Relaxed crystal structures

HfBeGe (P63/mmc), relaxed in r2SCAN+rVV10:
{"group": "P6_3/mmc", "cell": {"a": 3.74, "c": 7.185}, "sites": [["Hf", "2a", 0, 0, 0], ["Be", "2c", "1/3", "2/3", 0.25], ["Ge", "2d", "1/3", "2/3", 0.75]]}

HfBeSi (P-6m2), relaxed in r2SCAN+rVV10:
{"group": "P-6m2", "cell": {"a": 3.693, "c": 3.544}, "sites": [["Hf", "1a", 0, 0, 0], ["Be", "1d", "1/3", "2/3", 0.5], ["Si", "1f", "2/3", "1/3", 0.5]]}

HfBeAs (P-6m2), relaxed in r2SCAN+rVV10:
{"group": "P-6m2", "cell": {"a": 3.758, "c": 3.576}, "sites": [["Hf", "1a", 0, 0, 0], ["Be", "1d", "1/3", "2/3", 0.5], ["As", "1f", "2/3", "1/3", 0.5]]}

ScBeAs (P-6m2), relaxed in r2SCAN+rVV10:
{"group": "P-6m2", "cell": {"a": 3.741, "c": 3.712}, "sites": [["Sc", "1a", 0, 0, 0], ["Be", "1d", "1/3", "2/3", 0.5], ["As", "1f", "2/3", "1/3", 0.5]]}

HfBeB (P-6m2), relaxed in optB86b-vdW:
{"group": "P-6m2", "cell": {"a": 3.366, "c": 3.424}, "sites": [["Hf", "1a", 0, 0, 0], ["Be", "1d", "1/3", "2/3", 0.5], ["B", "1f", "2/3", "1/3", 0.5]]}

HfBeSi (I41md), relaxed in r2SCAN+rVV10:
{"group": "I4_1md", "cell": {"a": 3.627, "c": 12.764}, "sites": [["Hf", "4a", 0, 0, 0], ["Be", "4a", 0, 0, 0.5823], ["Si", "4a", 0, 0, 0.4169]]}

HfBeSi (Pmmm), relaxed in optB86b-vdW:
{"group": "Pmmm", "cell": {"a": 3.692, "b": 6.447, "c": 3.556}, "sites": [["Hf", "1a", 0, 0, 0], ["Hf", "1f", 0.5, 0.5, 0], ["Si", "2n", 0, 0.3211, 0.5], ["Be", "2p", 0.5, 0.1571, 0.5]]}

HfPtSb (F-43m), relaxed in r2SCAN+rVV10:
{"group": "F-43m", "cell": {"a": 6.376}, "sites": [["Hf", "4a", 0, 0, 0], ["Sb", "4b", 0.5, 0.5, 0.5], ["Pt", "4c", 0.25, 0.25, 0.25]]}

HfBeSn (P-6m2), relaxed in optB86b-vdW:
{"group": "P-6m2", "cell": {"a": 4.042, "c": 3.681}, "sites": [["Hf", "1a", 0, 0, 0], ["Be", "1d", "1/3", "2/3", 0.5], ["Sn", "1f", "2/3", "1/3", 0.5]]}

HfGeSi (Cmcm), relaxed in r2SCAN+rVV10:
{"group": "Cmcm", "cell": {"a": 3.702, "b": 14.855, "c": 3.684}, "sites": [["Hf", "4c", 0, 0.1095, 0.25], ["Si", "4c", 0, 0.7498, 0.25], ["Ge", "4c", 0, 0.4404, 0.25]]}

HfGeSi (Cmcm), relaxed in optB86b-vdW:
{"group": "Cmcm", "cell": {"a": 3.723, "b": 14.807, "c": 3.705}, "sites": [["Hf", "4c", 0, 0.1089, 0.25], ["Si", "4c", 0, 0.7498, 0.25], ["Ge", "4c", 0, 0.4389, 0.25]]}

HfGeSi (Cmcm), relaxed in r2SCAN+rVV10:
{"group": "Cmcm", "cell": {"a": 3.722, "b": 14.69, "c": 3.696}, "sites": [["Hf", "4c", 0, 0.1023, 0.25], ["Ge", "4c", 0, 0.7497, 0.25], ["Si", "4c", 0, 0.4479, 0.25]]}

HfGeSi (Fdd2), relaxed in r2SCAN+rVV10:
{"group": "Fdd2", "cell": {"a": 8.96, "b": 5.107, "c": 8.724}, "sites": [["Hf", "8a", 0, 0, 0], ["Si", "8a", 0, 0, 0.3404], ["Ge", "8a", 0, 0, 0.6564]]}
